Relaxed crystal structures

CsSb4O6I (P6/mmm), relaxed in r2SCAN:
{"group": "P6/mmm", "cell": {"a": 5.799, "c": 9.985}, "sites": [["I", "1a", 0, 0, 0], ["Cs", "1b", 0, 0, 0.5], ["Sb", "4h", "1/3", "2/3", 0.2072], ["O", "6i", 0.5, 0, 0.313]]}

CsSb4O6Cl (P6/mmm), relaxed in r2SCAN:
{"group": "P6/mmm", "cell": {"a": 5.758, "c": 9.857}, "sites": [["Cl", "1a", 0, 0, 0], ["Cs", "1b", 0, 0, 0.5], ["Sb", "4h", "1/3", "2/3", 0.2012], ["O", "6i", 0.5, 0, 0.3092]]}

NiSb23O33(OH)3·H2O (P1), relaxed in r2SCAN:
{"group": "P1", "cell": {"a": 7.855, "b": 11.271, "c": 13.869, "alpha": 65.49, "beta": 106.77, "gamma": 90.11}, "sites": [["Ni", "1a", 0.8341, 0.9188, 0.6678], ["Sb", "1a", 0.917, 0.9593, 0.8389], ["Sb", "1a", 0.0522, 0.8096, 0.1437], ["Sb", "1a", 0.7677, 0.1235, -0.0143], ["Sb", "1a", 0.2316, 0.1047, -0.0028], ["Sb", "1a", 0.2588, 0.6422, 0.5142], ["Sb", "1a", 0.4127, 0.4871, 0.8164], ["Sb", "1a", 0.0972, 0.7919, 0.6667], ["Sb", "1a", 0.568, 0.7955, 0.6651], ["Sb", "1a", 0.5922, 0.2857, 0.1904], ["Sb", "1a", 0.7492, 0.1321, 0.4968], ["Sb", "1a", 0.4423, 0.4404, 0.3397], ["Sb", "1a", 0.9029, 0.4381, 0.339], ["Sb", "1a", 0.2403, 0.1221, 0.4892], ["Sb", "1a", 0.0883, 0.2734, 0.1846], ["Sb", "1a", 0.3983, 0.9688, 0.3397], ["Sb", "1a", 0.9331, 0.9681, 0.3363], ["Sb", "1a", 0.4163, 0.9407, 0.841], ["Sb", "1a", 0.7324, 0.634, -0.01], ["Sb", "1a", 0.2687, 0.6283, -0.008], ["Sb", "1a", 0.9181, 0.4531, 0.8206], ["Sb", "1a", 0.764, 0.6122, 0.5163], ["Sb", "1a", 0.0697, 0.3065, 0.6664], ["Sb", "1a", 0.6054, 0.3076, 0.6647], ["O", "1a", 0.8561, 0.9438, 0.1065], ["O", "1a", 0.1238, 0.0536, 0.8726], ["O", "1a", 0.2343, 0.9316, 0.1181], ["O", "1a", 0.747, 0.0631, 0.8659], ["O", "1a", 0.0032, 0.1852, -0.0071], ["O", "1a", -0.0126, 0.8116, -0.0084], ["O", "1a", 0.2077, 0.6152, 0.7888], ["O", "1a", 0.4634, 0.7409, 0.5449], ["O", "1a", 0.585, 0.6187, 0.7874], ["O", "1a", 0.0849, 0.7383, 0.5464], ["O", "1a", 0.3328, 0.8615, 0.6675], ["O", "1a", 0.3377, 0.4941, 0.6655], ["O", "1a", 0.5494, 0.264, 0.4654], ["O", "1a", 0.7949, 0.3848, 0.2176], ["O", "1a", 0.9199, 0.2621, 0.4657], ["O", "1a", 0.4213, 0.3924, 0.2145], ["O", "1a", 0.6713, 0.5117, 0.3353], ["O", "1a", 0.6686, 0.1401, 0.3449], ["O", "1a", 0.0403, 0.0224, 0.458], ["O", "1a", 0.2902, 0.145, 0.2139], ["O", "1a", 0.4122, 0.0218, 0.4614], ["O", "1a", 0.9155, 0.1441, 0.2112], ["O", "1a", 0.1664, 0.2696, 0.3359], ["O", "1a", 0.1648, 0.8971, 0.3365], ["O", "1a", 0.3804, 0.6849, 0.1123], ["O", "1a", 0.6221, 0.8134, 0.8747], ["O", "1a", 0.7518, 0.6775, 0.1187], ["O", "1a", 0.2485, 0.8086, 0.874], ["O", "1a", 0.4863, 0.929, -0.0032], ["O", "1a", 0.5039, 0.5589, -0.0042], ["O", "1a", 0.7129, 0.355, 0.7912], ["O", "1a", 0.9653, 0.4826, 0.543], ["O", "1a", 0.0928, 0.3556, 0.7915], ["O", "1a", 0.5874, 0.4841, 0.5419], ["O", "1a", 0.8398, 0.5998, 0.6698], ["O", "1a", 0.8382, 0.2379, 0.6673], ["O", "1a", 0.5746, 0.7871, 0.2622], ["H", "1a", 0.4622, 0.8319, 0.2034], ["H", "1a", 0.5917, 0.7006, 0.2648], ["H", "1a", 0.6108, 0.892, 0.042], ["H", "1a", 0.641, 0.6631, 0.1379], ["H", "1a", 0.386, 0.7793, 0.0754]]}
